Relaxed crystal structures

KH2SI (Pmma), relaxed in r2SCAN+rVV10:
{"group": "Pmma", "cell": {"a": 9.256, "b": 4.917, "c": 6.462}, "sites": [["K", "2a", 0, 0, 0], ["H", "4k", 0.25, 0.1989, 0.5035], ["S", "2e", 0.25, 0, 0.3588], ["I", "2f", 0.25, 0.5, 0.8651]]}

Cd(OH)2 (P-3m1), relaxed in r2SCAN+rVV10:
{"group": "P-3m1", "cell": {"a": 3.503, "c": 4.561}, "sites": [["Cd", "1a", 0, 0, 0], ["O", "2d", "1/3", "2/3", 0.2422], ["H", "2d", "1/3", "2/3", 0.4539]]}

MgZn(OH)4 (P-3m1), relaxed in r2SCAN+rVV10:
{"group": "P-3m1", "cell": {"a": 3.152, "c": 9.126}, "sites": [["Zn", "1a", 0, 0, 0], ["Mg", "1b", 0, 0, 0.5], ["O", "2d", "1/3", "2/3", 0.1142], ["H", "2d", "1/3", "2/3", 0.2198], ["O", "2d", "1/3", "2/3", 0.6129], ["H", "2d", "1/3", "2/3", 0.7183]]}

Li2(OH)F (I4mm), relaxed in r2SCAN+rVV10:
{"group": "I4mm", "cell": {"a": 3.551, "c": 8.495}, "sites": [["Li", "4b", 0, 0.5, 0], ["O", "2a", 0, 0, 0.0838], ["H", "2a", 0, 0, 0.1978], ["F", "2a", 0, 0, 0.4137]]}

CdZn(OH)4 (P-3m1), relaxed in r2SCAN+rVV10:
{"group": "P-3m1", "cell": {"a": 3.329, "c": 9.143}, "sites": [["Zn", "1a", 0, 0, 0], ["Cd", "1b", 0, 0, 0.5], ["O", "2d", "1/3", "2/3", 0.1073], ["H", "2d", "1/3", "2/3", 0.213], ["O", "2d", "1/3", "2/3", 0.6308], ["H", "2d", "1/3", "2/3", 0.7364]]}

MgCd(OH)4 (P-3m1), relaxed in r2SCAN+rVV10:
{"group": "P-3m1", "cell": {"a": 3.307, "c": 9.294}, "sites": [["Mg", "1a", 0, 0, 0], ["Cd", "1b", 0, 0, 0.5], ["O", "2d", "1/3", "2/3", 0.107], ["H", "2d", "1/3", "2/3", 0.2108], ["O", "2d", "1/3", "2/3", 0.63], ["H", "2d", "1/3", "2/3", 0.7337]]}

MgZn(OH)4 (P2/m), relaxed in r2SCAN+rVV10:
{"group": "P2/m", "cell": {"a": 5.455, "b": 3.151, "c": 4.567, "beta": 89.92}, "sites": [["Zn", "1a", 0, 0, 0], ["Mg", "1e", 0.5, 0.5, 0], ["O", "2m", 0.3376, 0, 0.2262], ["H", "2m", 0.3302, 0, 0.4369], ["O", "2n", 0.8287, 0.5, 0.2285], ["H", "2n", 0.8367, 0.5, 0.4392]]}

Sr(OH)2 (P-3m1), relaxed in r2SCAN+rVV10:
{"group": "P-3m1", "cell": {"a": 3.847, "c": 4.852}, "sites": [["Sr", "1a", 0, 0, 0], ["O", "2d", "1/3", "2/3", 0.2461], ["H", "2d", "1/3", "2/3", 0.4447]]}

MgZn(OH)4 (P-3m1), relaxed in HSE06+D3:
{"group": "P-3m1", "cell": {"a": 3.148, "c": 9.128}, "sites": [["Zn", "1a", 0, 0, 0], ["Mg", "1b", 0, 0, 0.5], ["O", "2d", "1/3", "2/3", 0.1142], ["H", "2d", "1/3", "2/3", 0.2192], ["O", "2d", "1/3", "2/3", 0.6127], ["H", "2d", "1/3", "2/3", 0.7175]]}
